Relaxed structures from a DFT study of Zr on Ru's site in RuAl (Pm-3m)

They can include metastable forms and reference structures, such as a clean host or a free molecule. Learned potentials proposed many of the starting structures, and made any amorphous part.

A periodic cell (Al64Ru63Zr), relaxed in PBEsol:
128
Lattice="11.9032 0 0 0 11.9032 0 0 0 11.9032" pbc="T T T"
Zr 0.001 0 0
Ru 2.876 0 -0.001
Ru 5.952 0 -0.001
Ru 9.027 0 -0.001
Ru 0.001 2.876 -0.001
Ru 2.987 2.986 -0.001
Ru 5.952 2.977 -0.001
Ru 8.917 2.987 -0.001
Ru 0 5.951 -0.001
Ru 2.977 5.952 -0.001
Ru 5.952 5.952 -0.001
Ru 8.927 5.952 -0.001
Ru 2.987 8.917 -0.001
Ru 5.952 8.927 -0.001
Ru 8.917 8.917 -0.001
Ru 0.001 9.027 -0.001
Al 4.463 1.476 1.475
Al 7.442 1.476 1.475
Al 1.477 4.462 1.475
Al 4.467 4.467 1.48
Al 7.437 4.467 1.481
Al 10.427 4.462 1.475
Al 1.477 7.441 1.475
Al 4.467 7.436 1.48
Al 7.437 7.436 1.481
Al 10.427 7.441 1.475
Al 4.463 10.427 1.475
Al 7.442 10.427 1.475
Al 1.589 1.589 1.588
Al 10.315 1.589 1.587
Al 1.589 10.314 1.588
Al 10.315 10.315 1.587
Ru 0.001 0 2.875
Ru 2.987 0 2.986
Ru 5.952 0 2.976
Ru 8.917 0 2.986
Ru 0 2.986 2.986
Ru 3.011 3.01 3.009
Ru 5.952 2.975 2.974
Ru 8.894 3.01 3.009
Ru 0.001 5.952 2.976
Ru 2.975 5.952 2.974
Ru 5.952 5.952 2.971
Ru 8.929 5.952 2.974
Ru 0 8.917 2.986
Ru 3.01 8.893 3.009
Ru 5.952 8.928 2.974
Ru 8.894 8.893 3.009
Al 1.477 1.476 4.461
Al 4.467 1.481 4.466
Al 7.437 1.481 4.466
Al 10.428 1.476 4.461
Al 1.482 4.467 4.466
Al 4.476 4.476 4.475
Al 7.428 4.476 4.475
Al 10.422 4.467 4.466
Al 1.482 7.436 4.466
Al 4.476 7.428 4.475
Al 7.428 7.428 4.475
Al 10.423 7.436 4.466
Al 1.477 10.427 4.461
Al 4.467 10.422 4.466
Al 7.437 10.422 4.466
Al 10.427 10.427 4.461
Ru 0 0 5.951
Ru 2.977 0 5.951
Ru 5.952 0 5.951
Ru 8.927 0 5.951
Ru 0 2.977 5.951
Ru 2.975 2.975 5.951
Ru 5.952 2.972 5.951
Ru 8.929 2.975 5.951
Ru 0.001 5.952 5.951
Ru 2.972 5.952 5.951
Ru 5.952 5.952 5.951
Ru 8.932 5.952 5.951
Ru 0.001 8.927 5.951
Ru 2.975 8.928 5.951
Ru 5.952 8.931 5.951
Ru 8.929 8.928 5.951
Al 1.477 1.476 7.44
Al 4.467 1.481 7.435
Al 7.437 1.481 7.436
Al 10.428 1.476 7.44
Al 1.482 4.467 7.435
Al 4.476 4.476 7.427
Al 7.428 4.475 7.427
Al 10.422 4.467 7.435
Al 1.482 7.436 7.435
Al 4.476 7.428 7.427
Al 7.428 7.428 7.427
Al 10.422 7.436 7.435
Al 1.477 10.427 7.44
Al 4.467 10.422 7.435
Al 7.437 10.422 7.436
Al 10.428 10.427 7.44
Ru 2.987 0 8.916
Ru 5.952 0 8.926
Ru 8.917 0 8.916
Ru 0 2.987 8.916
Ru 3.01 3.01 8.893
Ru 5.952 2.975 8.927
Ru 8.894 3.01 8.893
Ru 0.001 5.952 8.926
Ru 2.975 5.952 8.927
Ru 5.952 5.952 8.93
Ru 8.929 5.952 8.927
Ru 0 8.917 8.916
Ru 3.01 8.893 8.893
Ru 5.952 8.928 8.927
Ru 8.894 8.893 8.893
Ru 0.001 0 9.026
Al 1.589 1.588 10.314
Al 10.316 1.588 10.314
Al 1.589 10.315 10.314
Al 10.316 10.315 10.314
Al 4.463 1.476 10.426
Al 7.442 1.476 10.426
Al 1.477 4.462 10.426
Al 4.467 4.467 10.421
Al 7.437 4.467 10.421
Al 10.428 4.462 10.426
Al 1.477 7.441 10.426
Al 4.467 7.436 10.421
Al 7.437 7.436 10.421
Al 10.428 7.441 10.426
Al 4.463 10.427 10.426
Al 7.442 10.427 10.426
